Relaxed point defects in Ba4Ga4SnSe12 (P-421c)

Each is one defect in a periodic cell, named by the atoms that it adds and removes. Nearby atoms may have rearranged, and its site needn't be the most stable one. Unless it was free, the lattice is the bulk crystal's, which may come from another functional.

One interstitial Se atom (Ba16Ga16Se49Sn4, charge -2), relaxed in r2SCAN+rVV10:
85
Lattice="0 0 12.9737 13.6634 0 0 0 13.6634 0" pbc="T T T"
Sn 0.095 0.171 0.061
Se 4.961 0.296 0.264
Ba 6.357 11.076 0.332
Ga 10.128 11.415 0.274
Se 8.859 13.375 0.337
Ga 3.472 2.141 0.427
Ba 7.285 2.622 0.359
Se 12.366 11.442 1.074
Se 4.474 4.168 1.344
Se 9.093 9.495 1.326
Se 8.215 5.655 1.517
Se 5.357 8.056 1.495
Se 1.717 1.577 1.844
Se 10.83 2.896 1.835
Se 2.703 10.84 1.822
Se 12.356 13.347 2.494
Ga 10.103 4.964 2.84
Ga 3.479 8.763 2.818
Se 11.651 6.746 2.934
Se 1.999 6.909 2.939
Ba 0.148 4.193 2.977
Ba 13.529 9.349 3.099
Sn 6.781 6.859 3.221
Ba 4.066 13.524 3.496
Ba 9.414 0.287 3.607
Se 6.617 1.952 3.596
Ga 4.887 3.559 3.627
Ga 8.655 10.174 3.59
Se 6.919 11.772 3.577
Se 10.776 10.875 4.554
Se 2.798 2.899 4.714
Se 12.333 1.531 4.906
Se 7.956 8.295 4.939
Se 1.276 12.212 4.852
Se 5.631 5.424 4.966
Se 9.582 4.274 5.09
Se 4.008 9.414 5.064
Ga 2.021 10.298 6.14
Ga 11.609 3.474 6.159
Se 13.396 4.994 6.239
Ba 2.66 6.456 6.175
Ba 10.949 7.236 6.155
Se 0.237 8.75 6.3
Sn 13.647 0.015 6.496
Se 4.851 0.267 6.766
Ba 7.177 2.658 6.832
Ba 6.365 11.051 6.812
Ga 10.257 11.65 6.774
Se 8.721 13.437 6.807
Ga 3.341 2.066 6.888
Se 9.3 9.642 7.743
Se 4.26 4.061 7.905
Se 8.255 5.631 7.992
Se 5.36 8.033 8
Se 12.178 12.354 8.114
Se 1.409 1.309 8.18
Se 10.823 2.886 8.329
Se 2.869 10.829 8.297
Ga 10.125 4.969 9.377
Se 11.69 6.733 9.397
Se 1.929 6.98 9.413
Ga 3.502 8.737 9.375
Ba 0.154 4.174 9.494
Ba 13.507 9.558 9.506
Sn 6.787 6.8 9.683
Ga 8.619 10.126 9.993
Se 6.932 11.763 10.036
Ba 4.112 13.442 10.043
Ba 9.537 0.225 10.05
Se 6.697 1.932 10.057
Ga 4.931 3.493 10.137
Se 10.701 10.784 10.985
Se 2.843 2.797 11.146
Se 1.356 12.085 11.101
Se 12.295 1.63 11.155
Se 5.645 5.391 11.438
Se 7.963 8.264 11.359
Se 9.563 4.367 11.626
Se 4.045 9.338 11.629
Ga 1.972 10.319 12.519
Ga 11.616 3.405 12.551
Ba 2.645 6.414 12.627
Ba 10.981 7.272 12.622
Se 13.373 4.983 12.732
Se 0.269 8.666 12.705

One interstitial Se atom (Ba16Ga16Se49Sn4, charge -1, atomic moments summing to 0.7 μB), relaxed in r2SCAN+rVV10:
85
Lattice="0 0 12.9737 13.6634 0 0 0 13.6634 0" pbc="T T T"
Sn 0.064 0.176 0.081
Ga 10.131 11.401 0.25
Se 4.958 0.281 0.263
Ba 7.265 2.622 0.349
Ba 6.385 11.07 0.324
Se 8.882 13.372 0.331
Ga 3.478 2.126 0.372
Se 12.391 11.397 1.034
Se 4.422 4.148 1.331
Se 9.117 9.488 1.324
Se 8.225 5.637 1.535
Se 5.363 8.075 1.516
Se 1.664 1.514 1.742
Se 10.848 2.884 1.859
Se 2.693 10.846 1.854
Se 12.366 13.359 2.395
Ga 3.483 8.77 2.846
Ga 10.107 4.951 2.873
Se 11.655 6.729 2.948
Se 2.002 6.919 2.947
Ba 0.16 4.202 2.982
Ba 13.525 9.342 3.124
Sn 6.796 6.866 3.224
Ba 4.09 13.495 3.501
Ba 9.397 0.31 3.607
Se 6.613 1.959 3.58
Ga 4.893 3.568 3.609
Ga 8.68 10.182 3.584
Se 6.932 11.769 3.564
Se 10.795 10.936 4.528
Se 2.799 2.867 4.651
Se 12.345 1.515 4.905
Se 7.98 8.3 4.936
Se 1.261 12.221 4.855
Se 5.626 5.431 4.956
Se 9.6 4.225 5.115
Se 3.988 9.448 5.097
Ga 11.633 3.437 6.19
Se 13.41 4.97 6.241
Ba 2.661 6.476 6.181
Ba 10.948 7.196 6.172
Ga 1.986 10.315 6.167
Se 0.22 8.75 6.315
Sn 13.642 0.012 6.502
Se 4.846 0.256 6.755
Ga 3.326 2.046 6.844
Ba 7.153 2.66 6.824
Ba 6.393 11.054 6.798
Ga 10.264 11.668 6.764
Se 8.724 13.451 6.806
Se 9.323 9.643 7.715
Se 4.223 4.05 7.871
Se 8.251 5.622 7.999
Se 5.353 8.057 8.006
Se 12.178 12.362 8.121
Se 1.406 1.313 8.162
Se 10.86 2.864 8.377
Se 2.791 10.848 8.352
Ga 10.126 4.954 9.38
Se 11.689 6.718 9.414
Se 1.928 6.996 9.43
Ga 3.494 8.756 9.384
Ba 0.188 4.194 9.481
Ba 13.469 9.546 9.508
Sn 6.783 6.811 9.677
Ba 9.52 0.221 10.047
Se 6.686 1.942 10.046
Ga 8.62 10.122 9.96
Se 6.938 11.761 10.023
Ba 4.132 13.455 10.033
Ga 4.921 3.502 10.103
Se 10.693 10.794 10.96
Se 2.838 2.794 11.116
Se 12.361 1.57 11.236
Se 1.327 12.218 11.231
Se 7.969 8.269 11.349
Se 5.63 5.393 11.417
Se 9.589 4.304 11.625
Se 4.017 9.411 11.631
Ga 11.638 3.403 12.595
Ba 2.658 6.455 12.637
Ba 10.968 7.238 12.635
Ga 1.958 10.344 12.567
Se 13.398 4.972 12.731
Se 0.248 8.697 12.702

One interstitial Se atom (Ba16Ga16Se49Sn4, charge -3, atomic moments summing to 0.7 μB), relaxed in r2SCAN+rVV10:
85
Lattice="0 0 12.9737 13.6634 0 0 0 13.6634 0" pbc="T T T"
Sn 0.086 0.182 0.065
Se 4.968 0.31 0.268
Ba 6.328 11.07 0.344
Ga 10.116 11.389 0.29
Se 8.854 13.354 0.334
Ga 3.496 2.168 0.444
Ba 7.312 2.625 0.37
Se 12.364 11.443 1.074
Se 4.505 4.177 1.372
Se 9.073 9.488 1.354
Se 8.218 5.681 1.496
Se 5.363 8.031 1.481
Se 1.729 1.589 1.847
Se 10.769 2.916 1.804
Se 2.78 10.813 1.778
Se 12.355 13.346 2.509
Ga 10.094 4.994 2.832
Ga 3.486 8.726 2.807
Se 11.663 6.76 2.913
Se 1.986 6.887 2.918
Ba 0.109 4.162 2.994
Ba 13.573 9.379 3.109
Sn 6.786 6.857 3.218
Ba 4.052 13.531 3.508
Ba 9.412 0.275 3.617
Se 6.628 1.953 3.611
Ga 8.649 10.175 3.617
Se 6.903 11.764 3.587
Ga 4.9 3.564 3.653
Se 10.767 10.851 4.596
Se 1.328 12.095 4.748
Se 12.256 1.617 4.816
Se 2.813 2.936 4.755
Se 7.944 8.29 4.948
Se 5.655 5.428 4.978
Se 9.535 4.378 5.085
Se 4.056 9.304 5.059
Ga 11.563 3.498 6.102
Ba 10.963 7.282 6.142
Ga 2.063 10.264 6.079
Se 13.367 5.01 6.243
Ba 2.654 6.409 6.162
Se 0.27 8.72 6.304
Sn 0.005 0.024 6.482
Se 4.87 0.301 6.761
Ba 7.222 2.656 6.85
Ba 6.323 11.058 6.826
Ga 10.244 11.621 6.833
Se 8.693 13.408 6.804
Ga 3.352 2.104 6.948
Se 9.217 9.612 7.753
Se 4.352 4.097 7.913
Se 8.246 5.662 7.98
Se 5.361 8.01 7.988
Se 12.107 12.305 8.183
Se 1.498 1.385 8.285
Se 10.778 2.893 8.285
Se 2.891 10.814 8.257
Ga 10.12 4.982 9.343
Ga 3.498 8.722 9.346
Se 11.686 6.747 9.385
Se 1.923 6.964 9.401
Ba 0.131 4.165 9.485
Ba 13.517 9.575 9.496
Sn 6.783 6.804 9.692
Ba 9.564 0.176 10.025
Ga 8.591 10.117 10.007
Ba 4.083 13.49 10.024
Se 6.713 1.928 10.079
Se 6.917 11.767 10.059
Ga 4.957 3.503 10.151
Se 10.683 10.725 11.019
Se 1.381 12.076 11.109
Se 12.267 1.647 11.153
Se 2.862 2.864 11.189
Se 7.941 8.262 11.383
Se 5.667 5.392 11.461
Se 9.545 4.411 11.596
Se 4.065 9.29 11.598
Ga 11.575 3.427 12.536
Ga 2.011 10.292 12.496
Ba 2.642 6.383 12.618
Ba 10.983 7.3 12.609
Se 13.351 4.981 12.733
Se 0.287 8.663 12.699

One interstitial Ba atom (Ba17Ga16Se48Sn4, charge +2), loosely relaxed in r2SCAN+rVV10:
85
Lattice="0 0 12.9737 13.6634 0 0 0 13.6634 0" pbc="T T T"
Sn 0.039 13.638 0.007
Ba 6.212 6.677 0.075
Se 4.875 0.199 0.272
Ga 3.372 2.006 0.32
Ba 6.573 11.168 0.33
Se 8.87 13.443 0.324
Ba 7.225 2.442 0.411
Ga 10.384 11.638 0.426
Se 4.304 4.102 1.264
Se 9.475 9.592 1.395
Se 1.485 1.266 1.66
Se 12.277 12.412 1.725
Se 10.913 2.754 1.882
Se 8.278 5.473 1.923
Se 2.701 10.839 1.864
Se 5.682 8.627 2.327
Se 2.019 6.971 2.864
Ba 0.273 4.101 2.965
Ga 10.33 4.792 3.024
Se 11.778 6.612 2.99
Ga 3.382 8.842 3.033
Ba 13.381 9.492 2.961
Ba 9.544 0.305 3.62
Se 6.631 1.895 3.568
Ga 4.924 3.504 3.554
Ga 8.837 10.208 3.646
Se 7.113 11.81 3.579
Ba 4.164 13.312 3.552
Sn 6.969 6.858 3.677
Se 2.84 2.634 4.447
Se 10.908 11.036 4.599
Se 12.439 1.426 4.816
Se 1.227 12.212 4.839
Se 5.539 5.335 5.06
Se 9.684 4.058 5.186
Se 8.29 8.356 5.169
Se 3.908 9.614 5.231
Ga 11.736 3.27 6.203
Se 13.517 4.811 6.213
Ba 2.597 6.561 6.166
Se 0.144 8.777 6.185
Ba 11.114 7.038 6.257
Ga 1.875 10.365 6.256
Sn 13.647 13.642 6.495
Ga 3.285 1.854 6.686
Se 4.861 0.113 6.753
Ba 7.096 2.554 6.802
Ba 6.607 11.075 6.765
Ga 10.384 11.731 6.837
Se 8.818 13.486 6.821
Se 4.066 3.875 7.687
Se 8.312 5.497 7.898
Se 5.318 8.258 7.879
Se 9.631 9.67 7.878
Se 1.448 1.222 8.122
Se 12.235 12.445 8.21
Se 10.967 2.78 8.429
Se 2.579 10.846 8.507
Sn 6.821 6.889 9.34
Se 1.783 7.07 9.333
Ba 0.26 4.098 9.398
Ga 10.132 4.846 9.394
Ga 3.439 8.751 9.388
Ba 13.259 9.497 9.401
Se 11.717 6.571 9.498
Ga 4.793 3.313 9.892
Ba 9.512 0.254 10.049
Ga 8.82 10.259 10.043
Se 6.997 11.711 10.042
Ba 4.134 13.378 10
Se 6.653 1.958 10.074
Se 4.98 5.596 10.571
Se 2.774 2.708 11.083
Se 8.188 8.152 11.128
Se 10.847 10.931 11.155
Se 12.403 1.381 11.293
Se 1.276 12.179 11.302
Se 9.528 4.156 11.634
Se 4.051 9.273 11.699
Ba 2.256 6.431 12.513
Ga 11.579 3.246 12.602
Ga 1.985 10.262 12.625
Se 13.358 4.777 12.701
Ba 11.036 7.082 12.706
Se 0.12 8.813 12.684

One interstitial Ba atom (Ba17Ga16Se48Sn4, charge +1, atomic moments summing to 0.7 μB), loosely relaxed in r2SCAN+rVV10:
85
Lattice="0 0 12.9737 13.6634 0 0 0 13.6634 0" pbc="T T T"
Se 4.892 0.154 0.3
Ga 3.373 1.954 0.312
Ba 6.648 11.087 0.291
Ba 7.203 2.426 0.41
Ga 10.426 11.683 0.428
Se 8.866 13.453 0.351
Se 4.291 4.074 1.244
Se 9.609 9.626 1.453
Se 1.493 1.25 1.666
Se 12.298 12.459 1.74
Se 10.941 2.75 1.85
Se 8.283 5.435 1.938
Se 2.666 10.842 1.862
Se 5.627 8.502 2.17
Ba 0.303 4.108 2.948
Se 1.986 6.982 2.901
Ga 10.343 4.764 3.022
Se 11.785 6.592 2.992
Ga 3.377 8.846 3.007
Ba 13.343 9.495 2.951
Ga 4.898 3.489 3.535
Ba 9.521 0.333 3.638
Se 6.622 1.895 3.564
Sn 6.946 6.861 3.638
Se 7.108 11.771 3.568
Ba 4.188 13.283 3.558
Ga 8.882 10.233 3.665
Se 2.827 2.592 4.424
Se 10.926 11.082 4.641
Se 12.45 1.435 4.796
Se 1.229 12.199 4.82
Se 5.513 5.335 5.03
Se 8.279 8.354 5.143
Se 9.7 4.013 5.172
Se 3.929 9.62 5.192
Ga 11.762 3.273 6.2
Se 13.536 4.822 6.189
Ba 2.623 6.588 6.197
Se 0.141 8.777 6.171
Ga 1.887 10.355 6.238
Ba 11.091 7.017 6.265
Sn 13.638 13.63 6.468
Ga 3.284 1.83 6.675
Se 4.869 0.095 6.758
Ba 7.049 2.592 6.806
Ba 6.605 11.023 6.794
Se 8.787 13.502 6.834
Ga 10.361 11.748 6.875
Se 4.01 3.853 7.697
Se 8.323 5.502 7.854
Se 5.316 8.177 7.906
Se 9.643 9.679 7.919
Se 1.441 1.199 8.094
Se 12.224 12.488 8.215
Se 11.026 2.784 8.434
Se 2.582 10.839 8.49
Ga 10.114 4.85 9.349
Ba 0.307 4.117 9.38
Se 1.742 7.104 9.353
Ga 3.455 8.738 9.37
Ba 13.236 9.516 9.389
Se 11.717 6.569 9.502
Sn 6.839 6.843 9.489
Ga 4.668 3.297 9.943
Se 7.044 11.761 10.028
Ba 4.178 13.316 10.017
Ba 9.465 0.35 10.059
Se 6.595 1.998 10.091
Ga 8.904 10.322 10.107
Se 4.709 5.549 10.603
Se 2.68 2.482 11.064
Se 10.938 11.151 11.125
Se 12.403 1.398 11.279
Se 1.276 12.179 11.295
Se 8.284 8.423 11.397
Se 9.505 4.154 11.604
Se 4.049 9.297 11.68
Ga 11.582 3.27 12.57
Ba 2.267 6.49 12.574
Ga 1.979 10.264 12.614
Se 13.383 4.773 12.684
Ba 11.04 7.069 12.717
Se 0.089 8.842 12.681
Ba 6.332 6.569 12.903
Sn 0.043 13.656 12.966

One interstitial Ga atom (Ba16Ga17Se48Sn4, charge +3), relaxed in r2SCAN+rVV10:
85
Lattice="0 0 12.9737 13.6634 0 0 0 13.6634 0" pbc="T T T"
Se 4.89 0.173 0.273
Ba 7.12 2.614 0.298
Ba 6.541 11.051 0.301
Se 8.775 13.492 0.272
Ga 3.359 1.946 0.355
Ga 10.305 11.719 0.354
Ga 0.001 6.835 1.29
Se 4.166 3.989 1.386
Se 9.495 9.677 1.385
Se 8.28 5.614 1.541
Se 5.386 8.05 1.544
Se 1.496 1.134 1.684
Se 12.169 12.526 1.685
Se 11.025 2.795 1.897
Se 2.641 10.874 1.897
Ga 10.164 4.828 2.808
Se 11.773 6.742 2.789
Se 1.894 6.925 2.788
Ga 3.501 8.839 2.807
Ba 0.321 3.833 3.123
Ba 13.347 9.834 3.123
Sn 6.834 6.832 3.263
Se 6.704 1.969 3.541
Se 6.963 11.696 3.543
Ba 9.425 0.242 3.562
Ga 4.923 3.492 3.607
Ga 8.743 10.171 3.608
Ba 4.24 13.424 3.566
Se 2.879 2.671 4.646
Se 10.785 10.993 4.648
Se 12.356 1.394 4.855
Se 5.566 5.41 4.928
Se 8.097 8.254 4.93
Se 1.31 12.272 4.858
Se 9.701 4.295 5.084
Se 3.965 9.372 5.083
Ga 11.688 3.348 6.132
Ga 1.978 10.318 6.134
Se 13.454 4.917 6.167
Ba 2.644 6.481 6.227
Ba 11.022 7.184 6.229
Se 0.213 8.748 6.166
Sn 0.001 0.002 6.536
Se 4.931 0.185 6.801
Ba 7.151 2.667 6.799
Ba 6.515 10.998 6.803
Se 8.735 13.48 6.799
Ga 3.376 1.929 6.88
Ga 10.289 11.736 6.881
Se 4.151 4.01 7.874
Se 9.514 9.654 7.874
Se 8.33 5.618 7.998
Se 5.337 8.046 8
Se 1.452 1.24 8.196
Se 12.214 12.423 8.196
Se 10.97 2.821 8.355
Se 2.694 10.845 8.358
Ba 0.339 4.169 9.342
Ba 13.325 9.495 9.341
Ga 10.19 4.873 9.36
Ga 3.476 8.792 9.361
Se 11.776 6.614 9.464
Se 1.889 7.052 9.462
Sn 6.833 6.831 9.632
Ba 9.516 0.287 10.037
Se 6.657 1.882 10.012
Se 7.007 11.782 10.014
Ba 4.149 13.377 10.04
Ga 4.929 3.454 10.076
Ga 8.736 10.212 10.076
Se 2.835 2.764 11.124
Se 10.83 10.899 11.124
Se 12.521 1.565 11.295
Se 1.143 12.099 11.301
Se 5.792 5.318 11.371
Se 7.869 8.347 11.369
Se 9.665 4.184 11.623
Se 4.002 9.475 11.625
Ba 2.992 6.394 12.471
Ba 10.671 7.269 12.472
Ga 11.661 3.357 12.654
Ga 2.007 10.306 12.656
Se 13.642 4.876 12.836
Se 0.022 8.79 12.835
Sn 13.662 0.002 12.967

One interstitial Sn atom (Ba16Ga16Se48Sn5, charge +4), loosely relaxed in r2SCAN+rVV10:
85
Lattice="0 0 12.9737 13.6634 0 0 0 13.6634 0" pbc="T T T"
Se 4.88 0.159 0.266
Ba 7.113 2.588 0.297
Ba 6.549 11.078 0.302
Se 8.782 13.506 0.266
Ga 3.367 1.939 0.354
Ga 10.295 11.725 0.355
Sn -0.001 6.833 1.257
Se 4.182 3.967 1.398
Se 9.481 9.696 1.398
Se 8.248 5.596 1.54
Se 5.418 8.068 1.542
Se 1.513 1.103 1.683
Se 12.15 12.56 1.682
Se 11.031 2.771 1.89
Se 2.635 10.893 1.889
Ga 10.096 4.755 2.805
Se 11.644 6.789 2.772
Se 2.023 6.875 2.766
Ga 3.569 8.908 2.807
Ba 0.32 3.732 3.172
Ba 13.346 9.934 3.171
Sn 6.834 6.832 3.279
Se 6.723 1.978 3.55
Ba 9.41 0.226 3.571
Ga 4.94 3.491 3.62
Ga 8.726 10.174 3.622
Se 6.944 11.688 3.553
Ba 4.256 13.439 3.575
Se 2.899 2.673 4.666
Se 10.767 10.992 4.667
Se 12.333 1.375 4.875
Se 5.56 5.415 4.937
Se 8.103 8.25 4.939
Se 1.332 12.293 4.878
Se 9.691 4.294 5.093
Se 3.977 9.371 5.094
Ga 11.682 3.343 6.134
Se 13.44 4.928 6.144
Se 0.227 8.738 6.143
Ga 1.985 10.322 6.134
Ba 2.651 6.475 6.251
Ba 11.015 7.189 6.255
Sn -0.001 0.002 6.557
Se 4.933 0.182 6.807
Ba 7.149 2.663 6.81
Ba 6.516 11.005 6.815
Se 8.733 13.484 6.806
Ga 3.384 1.924 6.897
Ga 10.283 11.743 6.898
Se 4.151 4.01 7.887
Se 9.514 9.657 7.887
Se 8.355 5.626 7.976
Se 5.313 8.038 7.98
Se 1.455 1.238 8.21
Se 12.212 12.425 8.212
Se 10.981 2.821 8.36
Se 2.681 10.846 8.361
Ba 0.359 4.164 9.307
Ba 13.304 9.499 9.308
Ga 10.199 4.871 9.357
Ga 3.466 8.795 9.356
Se 11.794 6.603 9.494
Se 1.871 7.063 9.488
Sn 6.834 6.83 9.588
Ba 9.523 0.282 10.031
Se 6.664 1.85 10.011
Se 6.998 11.813 10.014
Ba 4.141 13.383 10.032
Ga 4.959 3.435 10.071
Ga 8.707 10.233 10.071
Se 2.855 2.788 11.13
Se 10.811 10.878 11.131
Se 12.536 1.567 11.281
Se 5.883 5.286 11.348
Se 7.775 8.384 11.345
Se 1.129 12.097 11.283
Se 9.641 4.202 11.622
Se 4.026 9.456 11.623
Ba 3.121 6.335 12.418
Ba 10.543 7.322 12.425
Ga 11.602 3.322 12.627
Ga 2.067 10.343 12.626
Se 0.056 4.731 12.828
Se 13.611 8.933 12.827
Sn 0 0.001 12.965

One interstitial Sn atom (Ba16Ga16Se48Sn5, charge +2), loosely relaxed in r2SCAN+rVV10:
85
Lattice="0 0 12.9737 13.6634 0 0 0 13.6634 0" pbc="T T T"
Sn 0.021 13.599 0.046
Se 4.899 0.176 0.311
Ba 7.123 2.592 0.315
Se 8.832 13.448 0.28
Ga 3.342 1.927 0.39
Sn 12.434 6.683 0.422
Ba 6.517 11.099 0.366
Ga 10.295 11.606 0.358
Se 4.149 3.997 1.378
Se 9.513 9.556 1.413
Se 8.331 5.549 1.619
Se 5.462 8.084 1.594
Se 1.486 1.121 1.736
Se 12.19 12.376 1.675
Se 11.094 2.805 1.933
Se 2.759 10.844 1.906
Ga 10.256 4.857 2.9
Se 1.919 7.04 2.917
Ga 3.529 8.759 2.904
Ba 0.468 3.978 3.102
Se 12.005 6.511 3.086
Ba 13.437 9.619 3.052
Sn 6.868 6.817 3.287
Se 6.694 1.92 3.536
Ba 9.513 0.264 3.553
Ga 4.944 3.479 3.595
Ga 8.779 10.14 3.633
Se 7.041 11.719 3.567
Ba 4.216 13.358 3.605
Se 2.911 2.644 4.649
Se 10.847 10.964 4.611
Se 12.436 1.415 4.827
Se 1.252 12.239 4.835
Se 5.589 5.383 4.935
Se 8.111 8.236 4.971
Se 9.695 4.205 5.137
Se 4.002 9.549 5.122
Ga 11.731 3.333 6.124
Se 13.491 4.889 6.247
Ba 2.623 6.521 6.153
Se 0.185 8.756 6.234
Ga 1.941 10.328 6.153
Ba 11.033 7.132 6.299
Sn 13.662 13.648 6.53
Se 4.917 0.184 6.832
Ba 7.124 2.647 6.794
Ba 6.512 11.045 6.808
Ga 10.325 11.733 6.828
Se 8.796 13.503 6.773
Ga 3.367 1.936 6.895
Se 5.193 7.987 7.803
Se 9.458 9.675 7.807
Se 4.107 4.018 7.909
Se 8.33 5.57 8.074
Se 1.448 1.216 8.197
Se 12.219 12.388 8.196
Se 11.044 2.77 8.355
Se 2.644 10.859 8.379
Ga 3.44 8.783 9.322
Ba 0.39 4.148 9.382
Ga 10.231 4.765 9.394
Ba 13.337 9.474 9.444
Sn 6.557 6.702 9.487
Se 1.895 7.025 9.527
Se 11.745 6.572 9.579
Ga 8.585 10.348 9.924
Ba 9.583 0.336 10.047
Se 6.648 1.933 10.031
Se 7.037 12.066 9.978
Ga 4.858 3.427 10.125
Ba 4.112 13.361 10.066
Se 7.128 8.705 10.956
Se 2.803 2.621 11.125
Se 10.676 10.705 11.114
Se 12.533 1.424 11.307
Se 1.183 12.124 11.32
Se 5.628 5.353 11.413
Se 9.723 4.006 11.63
Se 4.033 9.542 11.566
Ba 9.616 7.309 11.994
Ga 11.77 3.249 12.666
Ba 2.834 6.615 12.7
Ga 2.068 10.33 12.667
Se 0.181 4.574 12.814
Se 0.112 8.862 12.75

One interstitial Sn atom (Ba16Ga16Se48Sn5, charge +3, atomic moments summing to 0.7 μB), relaxed in r2SCAN+rVV10:
85
Lattice="0 0 12.9737 13.6634 0 0 0 13.6634 0" pbc="T T T"
Se 4.883 0.176 0.27
Ga 3.353 1.949 0.35
Ba 7.117 2.592 0.303
Ba 6.544 11.076 0.308
Se 8.783 13.491 0.27
Ga 10.307 11.714 0.352
Sn 13.657 6.828 1.258
Se 4.17 3.98 1.389
Se 9.484 9.683 1.388
Se 8.228 5.576 1.538
Se 5.436 8.087 1.539
Se 1.493 1.13 1.678
Se 12.172 12.526 1.679
Se 10.989 2.768 1.89
Se 2.68 10.9 1.888
Ga 10.091 4.779 2.829
Ga 3.576 8.889 2.829
Se 11.575 6.745 2.895
Se 2.075 6.934 2.888
Ba 0.288 3.784 3.138
Ba 13.384 9.879 3.141
Sn 6.833 6.832 3.265
Se 6.698 1.964 3.547
Ba 9.427 0.239 3.566
Ga 4.927 3.497 3.613
Ga 8.738 10.168 3.615
Se 6.968 11.703 3.552
Ba 4.242 13.428 3.569
Se 2.879 2.678 4.648
Se 10.789 10.984 4.646
Se 12.347 1.38 4.87
Se 5.574 5.41 4.937
Se 8.088 8.255 4.938
Se 1.324 12.286 4.872
Se 9.662 4.222 5.107
Se 4.005 9.437 5.11
Ga 11.677 3.338 6.142
Ga 1.99 10.327 6.145
Se 13.44 4.917 6.156
Ba 2.66 6.496 6.243
Ba 11.004 7.169 6.248
Se 0.226 8.75 6.159
Sn 0.001 0 6.549
Se 4.922 0.185 6.798
Ba 7.14 2.653 6.806
Ba 6.526 11.014 6.81
Se 8.746 13.481 6.795
Ga 3.374 1.934 6.878
Ga 10.294 11.732 6.875
Se 4.155 4.011 7.875
Se 9.509 9.657 7.874
Se 8.335 5.613 7.987
Se 5.332 8.052 7.988
Se 1.456 1.241 8.2
Se 12.211 12.421 8.2
Se 10.974 2.812 8.37
Se 2.691 10.856 8.372
Ba 0.335 4.159 9.331
Ba 13.33 9.504 9.332
Ga 10.188 4.867 9.365
Ga 3.477 8.799 9.363
Se 11.773 6.612 9.488
Se 1.894 7.053 9.484
Sn 6.832 6.831 9.61
Ba 9.501 0.265 10.027
Se 6.67 1.878 10.012
Se 6.995 11.79 10.014
Ba 4.165 13.401 10.03
Ga 4.945 3.448 10.072
Ga 8.72 10.22 10.071
Se 2.85 2.778 11.117
Se 10.815 10.884 11.121
Se 12.461 1.476 11.262
Se 1.204 12.185 11.263
Se 5.828 5.307 11.36
Se 7.83 8.363 11.357
Se 9.635 4.181 11.62
Se 4.035 9.479 11.618
Ba 3.057 6.389 12.465
Ba 10.601 7.276 12.467
Ga 11.611 3.28 12.618
Ga 2.061 10.384 12.617
Se 0.005 4.625 12.736
Se 0.009 9.029 12.741
Sn -0.001 13.662 12.954

Se in place of one Ba atom (Ba15Ga16Se49Sn4, charge +2), loosely relaxed in r2SCAN+rVV10:
84
Lattice="0 0 12.9737 13.6634 0 0 0 13.6634 0" pbc="T T T"
Sn 0.133 0.051 0.035
Se 0.502 8.67 0.187
Se 4.958 0.243 0.254
Ba 7.27 2.659 0.348
Ba 6.512 10.968 0.322
Se 8.751 13.34 0.291
Ga 3.401 2.007 0.401
Ga 10.374 11.658 0.384
Se 4.321 4.046 1.37
Se 5.342 7.961 1.498
Se 9.644 9.583 1.461
Se 8.4 5.715 1.585
Se 1.447 1.417 1.697
Se 12.215 12.578 1.667
Se 10.781 2.691 1.785
Se 2.882 11.085 1.816
Se 1.527 7.539 2.062
Ga 3.496 8.961 2.684
Ga 10.186 4.701 2.871
Se 11.914 6.457 3.023
Ba 13.292 9.927 3.115
Sn 6.82 6.841 3.24
Se 6.931 11.698 3.531
Ba 4.18 13.581 3.514
Ba 9.416 0.251 3.585
Se 6.659 1.994 3.585
Ga 4.872 3.542 3.642
Ga 8.716 10.181 3.604
Se 13.649 4.974 3.769
Se 2.732 2.87 4.616
Se 12.447 1.395 4.721
Se 10.747 10.981 4.681
Se 7.973 8.315 4.946
Se 1.347 12.241 4.884
Se 5.618 5.427 4.956
Se 3.911 9.205 5.023
Se 9.588 4.145 5.117
Ga 11.55 3.148 6.064
Se 13.254 4.912 6.108
Se 0.204 8.644 6.064
Ga 1.979 10.227 6.093
Ba 2.631 6.322 6.157
Ba 10.81 7.199 6.188
Sn 13.633 0.025 6.488
Se 4.846 0.202 6.748
Ga 3.322 1.997 6.787
Ba 7.103 2.628 6.829
Ba 6.435 10.984 6.8
Se 8.688 13.457 6.827
Ga 10.264 11.739 6.899
Se 4.194 4 7.883
Se 9.516 9.661 7.908
Se 8.295 5.58 7.993
Se 5.368 7.993 8.015
Se 1.432 1.277 8.141
Se 12.21 12.434 8.179
Se 2.714 10.783 8.31
Se 11.021 2.757 8.356
Ba 13.319 9.48 9.186
Ga 10.18 4.832 9.316
Se 11.808 6.562 9.297
Ga 3.471 8.716 9.327
Se 1.832 7.013 9.359
Ba 0.262 4.046 9.593
Sn 6.875 6.822 9.688
Se 6.694 1.863 10.035
Se 7.036 11.697 10.049
Ba 4.165 13.393 10.022
Ba 9.52 0.238 10.074
Ga 4.98 3.45 10.091
Ga 8.798 10.15 10.149
Se 2.888 2.742 11.125
Se 10.935 10.801 11.168
Se 12.466 1.407 11.315
Se 1.165 12.067 11.29
Se 5.779 5.325 11.402
Se 8.069 8.233 11.423
Se 9.711 4.153 11.56
Se 4.079 9.348 11.575
Ba 2.794 6.174 12.392
Ba 11.032 7.114 12.538
Ga 2.212 10.391 12.627
Ga 11.753 3.321 12.656
Se 13.445 4.926 12.765
